Relaxed surfaces of BaPtI4 (I4/mcm)

Miller indices refer to the conventional cell with roughly a = 8.2 Å, c = 14.8 Å. A slab's termination, or an adsorbate's site, needn't be the most stable one. Unless it was free, the lattice is the bulk crystal's, which may come from another functional.

A (001) slab (4 Ba, 16 I and 4 Pt atoms), relaxed in r2SCAN with the first 10 atoms held:
24
Lattice="8.2265 0 0 0 8.2265 0 0 0 30.246" pbc="T T F"
I 2.771 1.342 13.335
I 6.885 2.771 13.335
I 1.342 5.455 13.335
I 5.455 6.885 13.335
Ba 0 0 15.123
Ba 4.113 4.113 15.123
I 5.455 1.342 16.911
I 1.342 2.771 16.911
I 6.885 5.455 16.911
I 2.771 6.885 16.911
I 2.887 1.344 9.598
I 6.883 2.887 9.598
I 1.344 5.339 9.598
I 5.339 6.883 9.598
Ba 0 0 10.832
Pt 4.113 0 11.46
Pt 0 4.113 11.46
Pt 4.113 0 18.786
Pt 0 4.113 18.786
Ba 4.113 4.113 19.414
I 5.457 1.226 20.648
I 1.226 2.769 20.648
I 7.001 5.457 20.648
I 2.769 7.001 20.648

A (001) slab (4 Ba, 16 I and 4 Pt atoms), relaxed in r2SCAN with the first 12 atoms held:
24
Lattice="8.2265 0 0 0 8.2265 0 0 0 28.4579" pbc="T T F"
Pt 4.113 0 11.511
Pt 0 4.113 11.511
I 5.455 1.342 13.335
I 1.342 2.771 13.335
I 6.885 5.455 13.335
I 2.771 6.885 13.335
Ba 0 0 15.123
Ba 4.113 4.113 15.123
I 2.771 1.342 16.911
I 6.885 2.771 16.911
I 1.342 5.455 16.911
I 5.455 6.885 16.911
Ba 0 0 8.491
Ba 4.113 4.113 8.491
I 5.424 1.311 9.541
I 1.311 2.803 9.541
I 6.916 5.424 9.541
I 2.803 6.916 9.541
Pt 4.113 0 18.753
Pt 0 4.113 18.753
I 2.86 1.253 20.607
I 6.974 2.86 20.607
I 1.253 5.366 20.607
I 5.366 6.974 20.607

A (101) slab (8 Ba, 32 I and 8 Pt atoms), relaxed in r2SCAN with the first 18 atoms held:
48
Lattice="9.2741 0 0 -1.9769 14.7463 0 0 0 30.0973" pbc="T T F"
I 7.22 7.103 12.98
I 1.595 14.476 12.98
Ba 2.813 3.197 13.261
Ba 6.461 10.571 13.261
I 8.87 1.697 13.543
I 3.244 9.07 13.543
I 0.786 5.698 14.785
I 4.435 13.071 14.785
Pt 7.45 5.492 15.049
Pt 1.824 12.865 15.049
I 4.839 5.287 15.313
I -0.786 12.66 15.313
I 2.381 1.914 16.555
I 6.03 9.287 16.555
Ba 8.438 0.414 16.836
Ba 2.813 7.787 16.836
I 7.68 3.881 17.117
I 2.054 11.254 17.117
I 0.907 11.372 7.385
I -0.339 4.606 7.513
I 0.836 7.836 9.07
I 6.029 0.362 9.285
Pt 1.355 5.286 9.387
Ba 0.87 13.592 9.655
Ba 6.918 6.148 9.77
I 1.907 2.739 9.903
I 5.914 9.314 10.054
I 3.155 6.169 11.077
I 6.829 13.514 11.101
Pt 7.433 0.994 11.411
Pt 1.911 8.465 11.363
I 6.069 3.24 11.649
I 0.485 10.633 11.686
I 5.182 0.372 18.449
I -0.485 7.724 18.411
Pt 3.818 2.617 18.687
Pt 7.363 9.892 18.735
I 2.445 4.843 18.996
I 6.119 12.188 19.021
I 3.36 9.044 20.044
I 0.07 0.872 20.195
Ba 2.356 12.209 20.328
Ba 8.404 4.765 20.442
Pt -1.355 13.071 20.71
I 5.222 3.249 20.812
I -0.836 10.521 21.028
I 0.339 13.751 22.584
I -0.907 6.985 22.713

A (114) slab (8 Ba, 32 I and 8 Pt atoms), relaxed in r2SCAN with the first 18 atoms held:
48
Lattice="11.6341 0 0 5.817 13.6939 0 0 0 28.1029" pbc="T T F"
I 2.909 2.575 11.969
I 8.726 9.44 11.999
Pt 2.909 5.149 12.517
Pt 8.726 5.149 12.517
I 8.726 0.857 13.035
I 14.543 7.723 13.065
I 6.828 12.939 14.037
I 10.623 12.939 14.037
I 6.828 6.11 14.066
I 10.623 6.11 14.066
Ba 5.817 9.525 14.051
Ba 11.634 9.525 14.051
I 14.543 11.326 15.038
I 2.909 4.498 15.067
Pt 2.909 0.207 15.586
Pt 8.726 0.207 15.586
I 8.726 2.781 16.134
I 8.726 9.609 16.104
I 15.47 9.058 7.45
I 11.912 10.163 7.977
I 9.529 7.488 8.931
I 8.792 0.661 8.988
Pt 14.13 10.235 9.385
Pt 9.891 9.96 9.66
I 9.268 12.586 9.715
Ba 6.055 7.558 9.762
I 3.037 5.753 9.964
I 4.813 10.707 10.666
I 6.929 4.343 10.794
Ba 5.997 0.905 10.95
Ba 11.501 0.81 11.025
I 10.65 4.178 11.003
I 12.82 11.269 11.375
I 4.631 7.78 16.728
I 0.984 1.177 17.1
Ba 11.768 4.545 17.078
Ba 5.637 4.45 17.153
I 4.705 1.012 17.309
I 12.638 8.342 17.437
I 14.414 13.296 18.138
Ba 11.396 11.492 18.341
I 8.183 6.463 18.388
Pt 7.56 9.089 18.443
Pt 14.955 8.814 18.717
I 2.842 4.694 19.115
I 7.923 11.562 19.172
I 5.539 8.886 20.126
I 13.615 9.991 20.653

A (100) slab (6 Ba, 24 I and 6 Pt atoms), relaxed in r2SCAN:
36
Lattice="8.2265 0 0 0 14.446 0 0 0 26.7105" pbc="T T F"
I 1.51 1.832 7.866
I 6.716 5.391 7.866
I 6.716 9.055 7.866
I 1.51 12.614 7.866
Pt 0.187 0 9.203
Pt 8.04 7.223 9.203
Ba 4.113 3.611 9.381
Ba 4.113 10.834 9.381
I 6.971 1.827 10.485
I 1.255 5.396 10.485
I 1.255 9.05 10.485
I 6.971 12.619 10.485
I 2.75 1.819 12.047
I 5.476 5.404 12.047
I 5.476 9.042 12.047
I 2.75 12.627 12.047
Pt 4.113 0 13.355
Ba 0 3.611 13.355
Pt 4.113 7.223 13.355
Ba 0 10.834 13.355
I 5.476 1.819 14.664
I 2.75 5.404 14.664
I 2.75 9.042 14.664
I 5.476 12.627 14.664
I 1.255 1.827 16.226
I 6.971 5.396 16.226
I 6.971 9.05 16.226
I 1.255 12.619 16.226
Ba 4.113 3.611 17.329
Ba 4.113 10.834 17.329
Pt 8.04 0 17.507
Pt 0.187 7.223 17.507
I 6.716 1.832 18.845
I 1.51 5.391 18.845
I 1.51 9.055 18.845
I 6.716 12.614 18.845
